Relaxed structures from a DFT study of Al substituting for Ni at the (101) twin boundary in MnP-type NiSi

They can include metastable forms and reference structures, such as a clean host or a free molecule. Learned potentials proposed many of the starting structures, and made any amorphous part.

A periodic cell (1 Al, 111 Ni and 112 Si atoms), relaxed in r2SCAN with the first 40 atoms held:
224
Lattice="6.6893 7.5588 0 -6.6893 7.5588 0 0 0 26.6576" pbc="T T T"
Si -4.18 5.128 0.208
Si 2.509 5.129 0.208
Si -0.836 4.463 0.3
Ni -2.244 6.385 0.345
Ni 0.572 6.385 0.345
Ni 4.445 6.385 0.345
Si -0.836 12.023 0.3
Ni 0.572 13.943 0.345
Ni -2.636 4.137 1.7
Ni 0.964 4.137 1.699
Ni -2.636 11.696 1.7
Ni 0.964 11.696 1.699
Si 0.841 1.821 1.822
Ni -4.182 7.773 1.778
Ni 2.507 7.773 1.778
Si -2.514 9.378 1.822
Si 0.841 9.38 1.822
Si 4.175 9.378 1.822
Ni -0.835 7.816 1.908
Ni 5.854 7.816 1.908
Ni -0.835 4.036 24.75
Ni -0.835 11.595 24.75
Si -2.514 5.599 24.836
Si 0.841 5.6 24.835
Si 4.175 5.599 24.836
Si 0.841 13.159 24.835
Ni 2.507 3.994 24.88
Ni 2.507 11.553 24.88
Ni -5.725 7.917 24.958
Ni -2.636 7.916 24.958
Ni 0.964 7.916 24.958
Ni 4.053 7.916 24.958
Ni -2.244 2.605 26.313
Ni 0.572 2.605 26.313
Ni -2.244 10.165 26.313
Ni 0.572 10.164 26.313
Si -0.836 8.243 26.357
Si 5.853 8.243 26.357
Si -4.18 8.908 26.449
Si 2.509 8.908 26.449
Si -2.507 6.305 2.583
Si 0.835 6.304 2.582
Si 4.185 6.304 2.582
Si 0.831 13.862 2.584
Si -0.836 4.371 3.184
Si -0.836 11.928 3.193
Si 2.512 4.404 3.312
Si 2.507 11.966 3.313
Si -4.18 8.864 3.824
Si 2.51 8.863 3.821
Si -0.836 1.306 3.88
Si -0.834 8.861 3.879
Ni -2.505 2.869 4.016
Ni 0.831 2.869 4.016
Ni -2.501 10.425 4.021
Ni 0.833 10.426 4.019
Ni -4.183 6.612 4.133
Ni -0.834 6.573 4.131
Ni 2.513 6.61 4.13
Ni -0.838 14.134 4.139
Ni -5.847 8.219 5.445
Ni -2.508 8.216 5.449
Ni 0.848 8.212 5.444
Ni 4.178 8.215 5.446
Ni -0.835 4.367 5.487
Ni 2.517 4.365 5.538
Ni -0.829 11.93 5.503
Ni 2.509 11.933 5.54
Si 0.841 5.943 5.669
Si -2.504 5.953 5.678
Si 4.186 5.955 5.692
Si 0.837 13.518 5.69
Si -2.509 2.862 6.283
Si 0.837 2.861 6.282
Si -2.495 10.42 6.288
Si 0.835 10.416 6.282
Si -4.178 8.49 7.012
Si -0.83 8.49 7.012
Si 2.519 8.494 7.013
Si 5.853 8.488 7.011
Si -0.838 5.396 7.616
Si -0.823 12.96 7.641
Si -4.199 5.408 7.658
Si 2.539 5.393 7.659
Ni -0.836 3.133 7.846
Ni -5.858 6.989 7.807
Ni -2.507 6.988 7.793
Ni 0.849 6.98 7.762
Ni 4.192 6.98 7.819
Ni 2.52 3.135 7.855
Ni -0.823 10.698 7.859
Ni 2.497 10.705 7.853
Ni 0.835 4.749 9.159
Ni -2.515 4.786 9.168
Ni 0.805 12.329 9.234
Ni -2.436 12.35 9.217
Ni -4.168 8.487 9.269
Ni -0.815 8.509 9.279
Ni 2.509 8.475 9.27
Ni 5.846 8.48 9.276
Si 0.835 2.477 9.426
Si 4.172 10.049 9.402
Si -2.491 10.06 9.43
Si 0.856 10.065 9.472
Si 0.822 6.948 9.984
Si -5.858 6.967 10.068
Si -2.446 7.001 10.066
Si 4.152 6.977 10.113
Si -0.845 5.069 10.717
Si 2.519 5.059 10.711
Si -4.161 5.107 10.759
Si -0.803 12.597 10.997
Si -0.849 2.006 11.433
Ni -2.514 3.542 11.386
Ni 0.823 3.588 11.423
Si -4.186 9.573 11.428
Ni -2.533 11.13 11.409
Si 2.546 9.498 11.468
Si -0.837 9.588 11.499
Ni 0.928 11.122 11.512
Ni -0.709 7.248 11.61
Ni 2.343 7.216 11.607
Ni -4.148 7.285 11.566
Ni 5.857 7.264 11.594
Ni -1.02 4.93 12.968
Ni 2.631 4.936 12.967
Ni -3.8 4.969 12.992
Si 4.11 6.88 13.001
Si -5.83 7.706 12.999
Si 0.807 6.363 13.135
Si -2.461 6.863 13.059
Al 0.536 12.596 13.408
Si 0.835 2.914 13.519
Si 0.829 9.934 13.495
Si -2.532 3.086 13.598
Si -2.49 10.715 13.593
Ni -1.052 1.21 13.655
Ni 2.744 8.728 13.675
Ni -3.944 8.786 13.654
Ni -1.1 8.764 13.673
Ni -0.689 11.011 15.023
Ni 2.335 11.001 15.008
Ni -0.786 3.434 15.053
Ni 2.449 3.437 15.055
Si -0.841 5.748 15.146
Si 2.502 5.743 15.135
Ni 0.831 7.361 15.144
Si -4.168 5.751 15.179
Ni -5.921 7.248 15.167
Ni -2.504 7.333 15.242
Ni 4.199 7.276 15.208
Si -0.907 13.248 15.364
Si -0.852 1.275 15.921
Si -4.197 8.809 15.906
Si -0.842 8.834 15.927
Si 2.517 8.815 15.91
Si -2.546 3.194 16.538
Si 0.828 3.149 16.619
Si -2.491 10.751 16.552
Si 0.837 10.721 16.676
Si -2.51 6.262 17.215
Si 0.826 6.257 17.169
Si 0.831 13.791 17.237
Si 4.154 6.256 17.255
Ni -0.844 4.695 17.355
Ni 2.491 4.691 17.358
Ni -0.857 12.226 17.431
Ni 2.522 12.247 17.376
Ni 0.829 0.947 17.464
Ni -2.519 8.544 17.474
Ni 0.841 8.512 17.468
Ni 4.171 8.534 17.464
Ni -2.518 3.192 18.84
Ni -4.186 6.906 18.801
Ni -0.836 6.903 18.79
Ni 2.489 6.906 18.794
Ni 5.845 6.905 18.826
Ni -2.514 10.75 18.849
Ni 0.827 3.192 18.862
Ni 0.831 10.755 18.896
Si -0.847 1.607 19.018
Si -4.187 9.174 19.013
Si -0.842 9.16 19.031
Si 2.502 9.171 19.023
Si -0.842 4.697 19.628
Si 2.498 4.7 19.628
Si 2.514 12.265 19.645
Si -0.848 12.254 19.685
Si -5.859 6.627 20.376
Si -2.504 6.633 20.366
Si 0.823 6.627 20.37
Si 4.169 6.63 20.374
Si 0.832 2.162 20.972
Si -2.512 9.726 20.975
Si 0.832 9.718 20.993
Si 4.178 9.727 20.969
Ni -4.183 8.138 21.117
Ni 2.505 8.136 21.123
Ni -2.508 4.429 21.205
Ni 0.833 4.425 21.205
Ni -0.841 8.139 21.166
Ni 5.848 8.143 21.16
Ni -2.535 11.986 21.214
Ni 0.847 11.985 21.22
Ni -0.839 2.789 22.519
Ni 2.502 2.826 22.526
Ni -0.843 10.352 22.524
Ni 2.511 10.387 22.529
Ni -5.859 6.642 22.639
Ni -2.504 6.643 22.635
Ni 0.826 6.644 22.635
Ni 4.177 6.642 22.639
Si -4.177 5.081 22.835
Si -0.838 5.078 22.777
Si 2.498 5.079 22.835
Si -0.843 12.64 22.777
Si -4.182 8.181 23.345
Si 2.507 8.183 23.347
Si -0.839 8.147 23.471
Si 5.851 8.143 23.466
Si 0.83 2.521 24.074
Si -2.51 10.082 24.075
Si 0.831 10.082 24.074
Si 4.184 10.081 24.075

A periodic cell (1 Al, 111 Ni and 112 Si atoms), relaxed in r2SCAN with the first 40 atoms held:
224
Lattice="6.6893 7.5588 0 -6.6893 7.5588 0 0 0 26.6576" pbc="T T T"
Si -4.18 5.128 0.208
Si 2.509 5.129 0.208
Si -0.836 4.463 0.3
Ni -2.244 6.385 0.345
Ni 0.572 6.385 0.345
Ni 4.445 6.385 0.345
Si -0.836 12.023 0.3
Ni 0.572 13.943 0.345
Ni -2.636 4.137 1.7
Ni 0.964 4.137 1.699
Ni -2.636 11.696 1.7
Ni 0.964 11.696 1.699
Si 0.841 1.821 1.822
Ni -4.182 7.773 1.778
Ni 2.507 7.773 1.778
Si -2.514 9.378 1.822
Si 0.841 9.38 1.822
Si 4.175 9.378 1.822
Ni -0.835 7.816 1.908
Ni 5.854 7.816 1.908
Ni -0.835 4.036 24.75
Ni -0.835 11.595 24.75
Si -2.514 5.599 24.836
Si 0.841 5.6 24.835
Si 4.175 5.599 24.836
Si 0.841 13.159 24.835
Ni 2.507 3.994 24.88
Ni 2.507 11.553 24.88
Ni -5.725 7.917 24.958
Ni -2.636 7.916 24.958
Ni 0.964 7.916 24.958
Ni 4.053 7.916 24.958
Ni -2.244 2.605 26.313
Ni 0.572 2.605 26.313
Ni -2.244 10.165 26.313
Ni 0.572 10.164 26.313
Si -0.836 8.243 26.357
Si 5.853 8.243 26.357
Si -4.18 8.908 26.449
Si 2.509 8.908 26.449
Si -2.505 6.304 2.58
Si 0.833 6.302 2.582
Si 4.181 6.303 2.582
Si 0.83 13.861 2.58
Si -0.836 4.368 3.185
Si -0.837 11.927 3.185
Si 2.508 4.403 3.313
Si 2.508 11.964 3.306
Si -4.182 8.865 3.821
Si 2.508 8.86 3.824
Si -0.84 1.303 3.88
Si -0.835 8.862 3.879
Ni -2.507 2.865 4.018
Ni 0.829 2.866 4.019
Ni -2.504 10.425 4.019
Ni 0.832 10.424 4.018
Ni -4.182 6.611 4.121
Ni -0.836 6.574 4.132
Ni 2.507 6.607 4.132
Ni -0.839 14.133 4.132
Ni -5.849 8.215 5.442
Ni -2.513 8.215 5.442
Ni 0.844 8.211 5.448
Ni 4.173 8.211 5.448
Ni -0.838 4.363 5.486
Ni 2.509 4.367 5.54
Ni -0.832 11.923 5.487
Ni 2.509 11.917 5.527
Si -2.511 5.947 5.662
Si 0.833 5.949 5.682
Si 4.186 5.949 5.681
Si 0.84 13.507 5.664
Si -2.509 2.852 6.284
Si 0.828 2.86 6.285
Si -2.502 10.419 6.285
Si 0.836 10.411 6.284
Si -4.181 8.498 7.004
Si -0.835 8.484 7.011
Si 2.508 8.479 7.027
Si 5.852 8.483 7.012
Si -4.182 5.389 7.626
Si -0.851 5.394 7.606
Si 2.507 5.406 7.647
Si -0.823 12.954 7.606
Ni -0.845 3.129 7.849
Ni -5.847 6.982 7.774
Ni -2.518 6.982 7.77
Ni 0.828 6.978 7.803
Ni 4.186 6.978 7.801
Ni -0.829 10.688 7.848
Ni 2.506 3.143 7.851
Ni 2.508 10.682 7.857
Ni -2.508 4.747 9.164
Ni 0.788 4.763 9.162
Ni -2.458 12.32 9.16
Ni 0.837 12.309 9.164
Ni -4.181 8.494 9.264
Ni -0.851 8.481 9.277
Ni 2.508 8.47 9.293
Ni 5.869 8.481 9.278
Si 0.835 2.492 9.445
Si 0.835 10.028 9.448
Si -2.507 10.051 9.444
Si 4.181 10.027 9.45
Si -5.811 6.955 10.024
Si -2.547 6.952 10.012
Si 0.797 6.986 10.088
Si 4.215 6.985 10.08
Si 2.511 5.083 10.565
Si -4.18 5.043 10.724
Si -0.852 5.067 10.741
Si -0.818 12.63 10.74
Ni -2.507 3.563 11.423
Ni 0.872 3.59 11.435
Ni 0.83 11.12 11.42
Ni -2.544 11.15 11.436
Si -0.823 1.999 11.496
Si -4.181 9.515 11.506
Si 2.505 9.523 11.497
Si -0.854 9.555 11.493
Ni -4.166 7.213 11.603
Ni 2.511 7.167 11.616
Ni -0.952 7.251 11.582
Ni 5.95 7.253 11.578
Al 2.506 4.807 12.983
Ni -4.198 4.921 12.975
Ni -0.794 4.967 12.979
Ni -0.838 12.532 12.979
Si -2.53 6.62 13.144
Si -5.83 6.67 13.132
Si 0.735 6.964 13.051
Si 4.28 6.97 13.058
Si 0.783 2.805 13.541
Si -2.52 2.959 13.543
Si -2.463 10.335 13.531
Si 0.84 10.556 13.553
Ni -0.877 1.169 13.686
Ni -4.196 8.704 13.686
Ni -0.769 8.737 13.684
Ni 2.492 8.729 13.671
Ni 2.515 3.456 15.036
Ni -0.836 3.444 15.054
Si -4.184 5.76 15.145
Ni -0.86 11.005 15.053
Ni 2.515 11.009 15.062
Si -0.829 5.753 15.151
Ni 0.845 7.337 15.23
Ni 4.167 7.341 15.232
Ni -5.859 7.351 15.232
Ni -2.506 7.352 15.228
Si -0.851 13.315 15.151
Si 2.508 5.769 15.345
Si -0.845 1.279 15.936
Si -4.181 8.84 15.931
Si -0.829 8.838 15.934
Si 2.506 8.854 15.931
Si -2.506 3.186 16.604
Si 0.836 3.189 16.6
Si -2.512 10.746 16.61
Si 0.83 10.747 16.594
Si -2.509 6.261 17.205
Si 0.818 6.264 17.236
Si 4.196 6.263 17.237
Si 0.833 13.821 17.206
Ni -0.842 4.696 17.379
Ni 2.506 4.689 17.406
Ni -0.832 12.254 17.379
Ni 2.506 12.261 17.372
Ni 0.832 0.98 17.483
Ni -2.504 8.537 17.483
Ni 0.834 8.542 17.489
Ni 4.18 8.54 17.491
Ni -4.183 6.911 18.797
Ni -0.842 6.91 18.811
Ni 2.506 6.916 18.819
Ni 5.855 6.911 18.812
Ni -2.507 3.201 18.867
Ni 0.839 3.202 18.867
Ni -2.516 10.761 18.87
Ni 0.829 10.76 18.865
Si -0.834 1.615 19.036
Si -4.183 9.174 19.024
Si -0.843 9.174 19.037
Si 2.506 9.183 19.022
Si -0.84 4.702 19.646
Si -0.834 12.262 19.647
Si 2.507 12.267 19.634
Si 2.506 4.711 19.665
Si -5.854 6.635 20.372
Si -2.511 6.635 20.372
Si 0.829 6.636 20.378
Si 4.184 6.635 20.378
Si 0.836 2.17 20.983
Si -2.509 9.727 20.985
Si 0.834 9.728 20.98
Si 4.183 9.728 20.981
Ni -4.182 8.142 21.126
Ni 2.509 8.146 21.126
Ni -2.519 4.432 21.211
Ni 0.834 4.432 21.217
Ni -0.838 8.145 21.166
Ni 5.854 8.145 21.166
Ni -2.509 11.99 21.217
Ni 0.845 11.991 21.211
Ni -0.839 2.794 22.525
Ni -4.182 10.39 22.531
Ni -0.837 10.353 22.525
Ni 2.507 10.388 22.529
Ni -5.857 6.646 22.638
Ni -2.508 6.646 22.637
Ni 0.828 6.645 22.641
Ni 4.186 6.644 22.641
Si -4.182 5.081 22.835
Si -0.842 5.083 22.78
Si 2.507 5.084 22.835
Si -0.833 12.642 22.78
Si -4.182 8.185 23.349
Si 2.508 8.183 23.349
Si -0.838 8.148 23.471
Si 5.853 8.148 23.471
Si 0.831 2.523 24.076
Si -2.506 10.083 24.076
Si 0.832 10.081 24.076
Si 4.182 10.082 24.077

A slab (1 Al, 111 Ni and 112 Si atoms), relaxed in r2SCAN with the first 40 atoms held:
224
Lattice="6.6893 7.5588 0 -6.6893 7.5588 0 0 0 38.27" pbc="T T F"
Ni -0.835 4.032 16.086
Ni -0.835 11.591 16.086
Ni 2.51 3.987 16.232
Si -2.513 5.596 16.167
Si 0.843 5.596 16.166
Si 4.176 5.596 16.167
Ni 2.51 11.546 16.232
Si 0.843 13.155 16.166
Ni -5.717 7.916 16.297
Ni -2.641 7.917 16.297
Ni 0.972 7.916 16.297
Ni 4.048 7.916 16.297
Ni -2.233 2.606 17.647
Ni 0.563 2.605 17.648
Ni -2.233 10.165 17.647
Ni 0.563 10.163 17.648
Si -0.835 8.24 17.679
Si 5.854 8.24 17.679
Si -4.179 8.942 17.774
Si 2.51 8.942 17.774
Si -4.178 5.164 18.203
Si 2.511 5.164 18.203
Si -0.835 4.461 18.295
Ni -2.232 6.383 18.331
Ni 0.562 6.382 18.329
Ni 4.457 6.383 18.331
Si -0.835 12.02 18.295
Ni 0.562 13.941 18.329
Ni -2.638 4.144 19.686
Ni 0.971 4.143 19.681
Ni -2.638 11.704 19.686
Ni 0.971 11.702 19.681
Si 0.845 1.825 19.814
Ni -4.18 7.777 19.752
Ni 2.509 7.777 19.752
Si -2.514 9.383 19.81
Si 0.845 9.383 19.814
Si 4.175 9.383 19.81
Ni -0.833 7.823 19.89
Ni 5.856 7.823 19.89
Ni -0.836 3.483 6.493
Ni 2.509 3.48 6.497
Si -4.18 5.72 6.548
Si 2.511 5.721 6.549
Ni -5.85 7.279 6.548
Ni -2.512 7.279 6.549
Ni 0.842 7.279 6.548
Ni 4.18 7.279 6.549
Ni -0.836 11.04 6.493
Ni 2.509 11.039 6.496
Si -0.835 5.725 6.551
Si -0.835 13.282 6.55
Si -0.835 1.274 7.085
Si -4.181 8.832 7.094
Si -0.836 8.831 7.086
Si 2.51 8.832 7.094
Si -2.506 3.148 7.88
Si 0.835 3.147 7.88
Si -2.506 10.706 7.88
Si 0.835 10.705 7.88
Si -2.507 6.267 8.539
Si 0.837 6.268 8.538
Si 4.184 6.267 8.539
Si 0.836 13.826 8.539
Ni -0.835 4.716 8.748
Ni 2.51 4.716 8.748
Ni -0.835 12.274 8.749
Ni 2.509 12.275 8.748
Ni 0.831 0.974 8.788
Ni -2.503 8.533 8.788
Ni 0.832 8.533 8.788
Ni 4.187 8.533 8.788
Ni -4.18 6.922 10.15
Ni 2.509 6.922 10.15
Ni -2.508 3.211 10.178
Ni 0.836 3.211 10.178
Ni -0.835 6.919 10.156
Ni 5.854 6.919 10.156
Ni -2.508 10.769 10.178
Ni 0.836 10.769 10.178
Si -0.837 1.619 10.32
Si -4.181 9.183 10.303
Si -0.837 9.177 10.319
Si 2.509 9.183 10.303
Si -0.834 4.713 10.988
Si 2.511 4.719 10.983
Si -0.834 12.272 10.988
Si 2.511 12.278 10.983
Si -5.854 6.637 11.705
Si -2.505 6.638 11.705
Si 0.835 6.637 11.704
Si 4.184 6.638 11.705
Si 0.837 2.176 12.283
Si -2.505 9.734 12.283
Si 0.837 9.734 12.283
Si 4.184 9.734 12.283
Ni -4.18 8.157 12.446
Ni 2.51 8.157 12.445
Ni -0.834 8.155 12.488
Ni 5.856 8.155 12.488
Ni -2.512 4.43 12.55
Ni 0.845 4.431 12.551
Ni -2.512 11.989 12.55
Ni 0.845 11.99 12.551
Ni -0.836 2.787 13.849
Ni -0.836 10.346 13.848
Ni -4.181 10.383 13.854
Ni 2.509 10.382 13.854
Ni -5.858 6.643 13.975
Ni -2.504 6.643 13.975
Ni 0.832 6.643 13.975
Ni 4.186 6.643 13.975
Si -0.836 5.077 14.112
Si -0.836 12.636 14.112
Si -4.18 5.074 14.173
Si 2.51 5.074 14.173
Si -4.18 8.181 14.674
Si 2.51 8.181 14.674
Si -0.835 8.145 14.798
Si 5.854 8.145 14.798
Si 0.834 2.522 15.406
Si -2.506 10.081 15.405
Si 0.834 10.081 15.406
Si 4.183 10.08 15.405
Si -2.505 6.312 20.574
Si 0.836 6.307 20.569
Si 4.185 6.309 20.573
Si 0.832 13.866 20.569
Si -0.833 4.374 21.178
Si -0.833 11.93 21.18
Si 2.508 4.406 21.305
Si 2.508 11.97 21.303
Si -4.182 8.864 21.808
Si 2.514 8.86 21.808
Si -0.839 1.304 21.867
Si -0.832 8.866 21.866
Ni -2.504 2.87 22.007
Ni 0.828 2.87 22.005
Ni -2.503 10.427 22.008
Ni 0.837 10.429 22.004
Ni -4.187 6.613 22.125
Ni -0.829 6.578 22.129
Ni 2.507 6.61 22.124
Ni -0.833 14.133 22.129
Ni -5.856 8.22 23.436
Ni -2.511 8.217 23.432
Ni 0.854 8.221 23.436
Ni 4.178 8.208 23.44
Ni -0.828 4.377 23.491
Ni 2.504 4.371 23.535
Ni -0.827 11.93 23.493
Ni 2.506 11.937 23.533
Si 4.184 5.944 23.672
Si -2.505 5.95 23.664
Si 0.842 5.966 23.701
Si 0.832 13.525 23.701
Si -2.505 2.856 24.268
Si 0.819 2.858 24.274
Si -2.505 10.42 24.275
Si 0.852 10.417 24.275
Si -4.192 8.499 24.988
Si -0.82 8.493 24.984
Si 2.512 8.498 25.014
Si 5.854 8.493 25.011
Si -0.827 5.41 25.637
Si -0.82 12.958 25.643
Si -4.188 5.418 25.651
Si 2.494 5.406 25.656
Ni -2.507 6.999 25.745
Ni 2.489 3.149 25.837
Ni -0.854 3.15 25.845
Ni -5.866 6.987 25.836
Ni 0.847 6.987 25.835
Ni 4.183 6.978 25.77
Ni -0.816 10.704 25.832
Ni 2.53 10.713 25.85
Ni -2.504 4.769 27.191
Ni 0.814 4.791 27.239
Ni 4.185 4.76 27.191
Ni -4.208 8.464 27.236
Ni -0.803 8.464 27.237
Ni 0.861 12.35 27.24
Ni 2.525 8.464 27.277
Ni 5.844 8.464 27.279
Si 0.809 2.5 27.418
Si -2.506 10.082 27.385
Si 0.867 10.059 27.416
Si 4.184 10.082 27.48
Si -2.505 6.939 27.961
Si 4.184 6.904 28.008
Si -5.86 6.993 28.202
Si 0.847 6.992 28.202
Si 2.534 5.014 28.824
Si -4.171 5.064 28.829
Si -0.841 5.062 28.829
Si -0.856 12.573 28.825
Si -4.023 9.609 29.223
Si -0.988 9.608 29.226
Si -0.897 1.988 29.347
Si 2.572 9.545 29.342
Ni 0.876 3.475 29.482
Ni 0.804 11.034 29.482
Ni -2.509 3.606 29.613
Ni -3.951 7.307 29.637
Ni -1.06 7.307 29.638
Ni 2.726 7.234 29.689
Ni 5.64 7.235 29.69
Ni 2.177 5.062 31.047
Ni -0.401 5.187 30.999
Ni -0.497 12.627 31.046
Ni 2.08 12.743 31
Si -5.803 7.149 31.059
Si 0.794 7.15 31.061
Si -2.505 5.924 31.266
Ni -4.539 9.296 31.282
Ni -0.474 9.292 31.285
Ni -0.308 1.51 31.372
Si 4.183 6.054 31.369
Si -2.507 8.318 31.445
Si 4.182 8.46 31.436
Ni 1.984 9.073 31.367
Al -2.504 10.984 31.351
Si 0.744 3.451 31.862
Si 0.926 11.011 31.862

A slab (112 Ni and 112 Si atoms), relaxed in r2SCAN with the first 40 atoms held:
224
Lattice="6.6893 7.5588 0 -6.6893 7.5588 0 0 0 38.27" pbc="T T F"
Ni -0.835 4.032 16.086
Ni -0.835 11.591 16.086
Ni 2.51 3.987 16.232
Si -2.513 5.596 16.167
Si 0.843 5.596 16.166
Si 4.176 5.596 16.167
Ni 2.51 11.546 16.232
Si 0.843 13.155 16.166
Ni -5.717 7.916 16.297
Ni -2.641 7.917 16.297
Ni 0.972 7.916 16.297
Ni 4.048 7.916 16.297
Ni -2.233 2.606 17.647
Ni 0.563 2.605 17.648
Ni -2.233 10.165 17.647
Ni 0.563 10.163 17.648
Si -0.835 8.24 17.679
Si 5.854 8.24 17.679
Si -4.179 8.942 17.774
Si 2.51 8.942 17.774
Si -4.178 5.164 18.203
Si 2.511 5.164 18.203
Si -0.835 4.461 18.295
Ni -2.232 6.383 18.331
Ni 0.562 6.382 18.329
Ni 4.457 6.383 18.331
Si -0.835 12.02 18.295
Ni 0.562 13.941 18.329
Ni -2.638 4.144 19.686
Ni 0.971 4.143 19.681
Ni -2.638 11.704 19.686
Ni 0.971 11.702 19.681
Si 0.845 1.825 19.814
Ni -4.18 7.777 19.752
Ni 2.509 7.777 19.752
Si -2.514 9.383 19.81
Si 0.845 9.383 19.814
Si 4.175 9.383 19.81
Ni -0.833 7.823 19.89
Ni 5.856 7.823 19.89
Ni -0.836 3.482 6.493
Ni 2.51 3.48 6.496
Si -4.179 5.721 6.548
Si 2.51 5.721 6.549
Ni -5.849 7.279 6.548
Ni -2.511 7.279 6.549
Ni 0.841 7.279 6.548
Ni 4.179 7.279 6.549
Ni -0.836 11.041 6.493
Ni 2.51 11.039 6.496
Si -0.835 5.724 6.551
Si -0.835 13.283 6.551
Si -0.836 1.273 7.085
Si -4.181 8.832 7.094
Si -0.836 8.832 7.086
Si 2.509 8.832 7.094
Si -2.506 3.148 7.881
Si 0.835 3.147 7.879
Si -2.506 10.706 7.881
Si 0.835 10.706 7.879
Si -2.506 6.267 8.539
Si 0.837 6.268 8.538
Si 4.183 6.268 8.539
Si 0.837 13.827 8.538
Ni -0.835 4.716 8.748
Ni 2.509 4.717 8.748
Ni -0.835 12.275 8.749
Ni 2.51 12.275 8.748
Ni 0.831 0.974 8.788
Ni -2.502 8.533 8.788
Ni 0.832 8.533 8.788
Ni 4.187 8.533 8.788
Ni -4.18 6.922 10.15
Ni 2.509 6.922 10.15
Ni -2.508 3.211 10.178
Ni 0.836 3.211 10.177
Ni -0.835 6.919 10.156
Ni 5.854 6.919 10.156
Ni -2.508 10.769 10.178
Ni 0.836 10.769 10.177
Si -0.837 1.619 10.32
Si -4.181 9.183 10.303
Si -0.837 9.177 10.32
Si 2.508 9.183 10.303
Si -0.834 4.713 10.988
Si 2.511 4.719 10.983
Si -0.834 12.272 10.988
Si 2.511 12.278 10.983
Si -5.854 6.637 11.704
Si -2.505 6.638 11.704
Si 0.835 6.637 11.704
Si 4.184 6.638 11.705
Si 0.837 2.176 12.283
Si -2.505 9.734 12.283
Si 0.837 9.735 12.283
Si 4.184 9.734 12.283
Ni -4.18 8.157 12.445
Ni 2.51 8.157 12.445
Ni -0.833 8.155 12.488
Ni 5.856 8.155 12.488
Ni -2.512 4.43 12.55
Ni 0.845 4.431 12.551
Ni -2.512 11.989 12.55
Ni 0.845 11.99 12.551
Ni -0.836 2.787 13.848
Ni -0.836 10.346 13.848
Ni -4.18 10.383 13.854
Ni 2.509 10.383 13.854
Ni -5.858 6.643 13.975
Ni -2.504 6.643 13.975
Ni 0.832 6.643 13.975
Ni 4.186 6.643 13.975
Si -0.836 5.077 14.112
Si -0.836 12.636 14.112
Si -4.18 5.074 14.173
Si 2.51 5.074 14.173
Si -4.18 8.181 14.673
Si 2.51 8.181 14.674
Si -0.835 8.145 14.798
Si 5.854 8.145 14.798
Si 0.834 2.522 15.405
Si -2.506 10.081 15.405
Si 0.834 10.081 15.405
Si 4.183 10.08 15.405
Si -2.505 6.311 20.574
Si 0.836 6.308 20.569
Si 4.184 6.31 20.571
Si 0.831 13.866 20.57
Si -0.833 4.373 21.179
Si -0.834 11.932 21.179
Si 2.509 4.409 21.303
Si 2.508 11.968 21.303
Si -4.185 8.863 21.807
Si 2.516 8.864 21.809
Si -0.842 1.307 21.867
Si -0.829 8.865 21.866
Ni -2.504 2.873 22.017
Ni 0.829 2.871 22.003
Ni -2.503 10.427 22.001
Ni 0.835 10.43 22.004
Ni -4.188 6.613 22.123
Ni -0.829 6.577 22.128
Ni 2.51 6.613 22.124
Ni -0.837 14.136 22.13
Ni -5.862 8.219 23.439
Ni -2.512 8.214 23.423
Ni 0.86 8.22 23.439
Ni -0.825 4.378 23.492
Ni 2.511 4.38 23.533
Ni 4.177 8.224 23.451
Ni -0.834 11.938 23.492
Ni 2.502 11.938 23.534
Si -2.505 5.946 23.659
Si 0.841 5.967 23.695
Si 4.184 5.961 23.679
Si 0.832 13.526 23.696
Si -2.505 2.871 24.29
Si 0.829 2.862 24.271
Si -2.506 10.414 24.262
Si 0.841 10.421 24.271
Si -0.831 0.945 25.026
Si -4.19 8.5 24.979
Si -0.823 8.494 24.976
Si 2.507 8.51 25.03
Si -0.822 5.404 25.639
Si 2.507 5.419 25.648
Si -0.834 12.971 25.635
Si -4.195 5.413 25.654
Ni -2.507 6.991 25.735
Ni 2.507 3.155 25.83
Ni -5.861 6.993 25.837
Ni 0.841 6.993 25.835
Ni 4.182 7.005 25.78
Ni -0.834 10.711 25.824
Ni -0.826 3.152 25.853
Ni 2.5 10.715 25.858
Ni -2.505 4.726 27.179
Ni 0.86 4.793 27.226
Ni 4.185 4.783 27.191
Ni -4.184 8.465 27.23
Ni -0.828 8.465 27.231
Ni 0.814 12.353 27.228
Ni -0.814 0.939 27.306
Ni 2.49 8.498 27.305
Si 0.852 2.513 27.421
Si -2.506 10.079 27.38
Si 0.822 10.073 27.421
Si 4.183 10.058 27.482
Si -2.506 6.907 27.941
Si 4.183 6.97 28.018
Si -5.853 6.993 28.192
Si 0.839 6.993 28.191
Si -4.175 5.022 28.78
Si -0.838 5.021 28.78
Si 2.528 5.095 28.823
Si -0.852 12.653 28.824
Si -4.058 9.527 29.255
Si -0.957 9.527 29.256
Si -0.797 2.017 29.414
Si 2.47 9.574 29.415
Ni 0.93 3.498 29.477
Ni 0.746 11.057 29.477
Ni -2.508 3.535 29.608
Ni -3.956 7.239 29.608
Ni -1.058 7.24 29.609
Ni -2.508 11.19 29.591
Ni 2.731 7.266 29.716
Ni 5.634 7.267 29.717
Si 4.183 5.754 30.923
Ni -0.458 5.104 30.956
Ni 2.045 5.124 31.045
Ni -0.368 12.685 31.045
Ni 2.134 12.663 30.957
Si -5.778 7.07 31.066
Si 0.765 7.069 31.066
Si -2.506 5.942 31.244
Si 4.183 9.085 31.19
Ni -4.639 9.118 31.277
Ni -0.373 9.116 31.278
Si -2.507 8.347 31.392
Ni -0.336 1.366 31.506
Ni 2.013 8.924 31.507
Si 0.683 3.34 31.794
Si 0.991 10.899 31.794
